Relaxed structures: P4/nmm LaOF(100) on Pn-3m Cu2O(110)

1 cell of LaOF(100) on 1 of Cu2O(110), with [010] along [001]; the film is strained by +4.5% and +3.4% in the plane and −3.1% along its normal. The learned potential PET-MAD placed the film on the substrate, for up to three pairs of terminations. DFT then relaxed up to 6 Å on each side of the interface, with the rest of the substrate held and the rest of the film rigid, and the same atoms of each slab alone.

The interface (32 Cu, 9 F, 9 La and 25 O atoms), relaxed in r2SCAN+rVV10:
75
Lattice="4.2398 0 0 0 5.996 0 0 0 53.76" pbc="T T F"
Cu 1.817 3.002 6.903
O 2.245 0.005 7.585
O 0.049 3.002 7.555
Cu 3.363 1.411 7.714
Cu 3.365 4.595 7.718
Cu 1.143 0.005 9.032
Cu 0.923 2.997 9.219
O 0.05 0.005 10.532
Cu 3.24 1.518 10.575
O 2.153 3.004 10.598
Cu 3.244 4.486 10.569
Cu 1.06 0 12.054
Cu 1.06 2.998 12.054
O 2.12 0 13.553
Cu 3.18 1.499 13.553
O 0 2.998 13.553
Cu 3.18 4.497 13.553
Cu 1.06 0 15.052
Cu 1.06 2.998 15.052
O 0 0 16.551
Cu 3.18 1.499 16.551
O 2.12 2.998 16.551
Cu 3.18 4.497 16.551
Cu 1.06 0 18.05
Cu 1.06 2.998 18.05
O 2.12 0 19.549
Cu 3.18 1.499 19.549
O 0 2.998 19.549
Cu 3.18 4.497 19.549
Cu 1.06 0 21.048
Cu 1.06 2.998 21.048
O 0 0 22.547
Cu 3.18 1.499 22.547
O 2.12 2.998 22.547
Cu 3.18 4.497 22.547
Cu 1.06 0 24.046
Cu 1.06 2.998 24.046
O 2.198 0.004 25.469
Cu 3.242 1.513 25.478
Cu 3.236 4.484 25.481
O 0.07 3 25.593
Cu 0.993 5.989 26.857
Cu 0.933 2.926 27.236
O 3.925 5.958 28.136
Cu 2.788 4.454 28.194
Cu 2.929 1.483 28.281
O 1.93 2.918 28.801
Cu 0.307 5.256 29.708
O 0.525 4.324 31.226
La 2.571 3.037 31.256
F 0.474 1.569 31.438
O 2.61 4.438 33.136
La 0.49 5.709 33.144
F 2.595 1.413 33.2
F 0.484 1.416 35.136
La 2.612 3.15 35.143
O 0.491 4.375 35.132
F 2.606 1.45 37.1
O 2.612 4.498 37.099
La 0.489 5.721 37.099
F 0.488 1.447 39.065
La 2.612 3.173 39.065
O 0.491 4.396 39.067
F 2.606 1.45 41.031
O 2.612 4.498 41.029
La 0.489 5.721 41.03
La 2.609 3.151 42.948
F 0.488 1.418 43.003
O 0.489 4.375 42.995
F 2.611 1.436 44.964
O 2.611 4.423 44.984
La 0.49 5.655 45.075
F 0.49 1.405 46.846
La 2.608 3.076 46.797
O 0.487 4.162 46.86

The strained slab of P4/nmm LaOF(100) alone (9 F, 9 La and 9 O atoms), relaxed in r2SCAN+rVV10:
27
Lattice="4.2398 0 0 0 5.996 0 0 0 28.8" pbc="T T F"
F 0.495 1.417 6.64
O 0.496 4.157 6.597
La 2.617 3.068 6.712
La 0.496 5.655 8.391
F 2.615 1.432 8.519
O 2.616 4.438 8.486
F 0.494 1.4 10.469
La 2.616 3.135 10.511
O 0.497 4.356 10.47
F 2.613 1.443 12.435
O 2.618 4.491 12.434
La 0.496 5.714 12.434
F 0.494 1.44 14.4
La 2.618 3.166 14.401
O 0.497 4.389 14.402
F 2.613 1.443 16.366
O 2.618 4.491 16.365
La 0.496 5.714 16.365
F 0.495 1.411 18.338
La 2.616 3.144 18.284
O 0.496 4.368 18.33
F 2.617 1.429 20.299
O 2.617 4.416 20.319
La 0.496 5.648 20.411
La 2.615 3.069 22.132
F 0.497 1.398 22.181
O 0.493 4.155 22.195
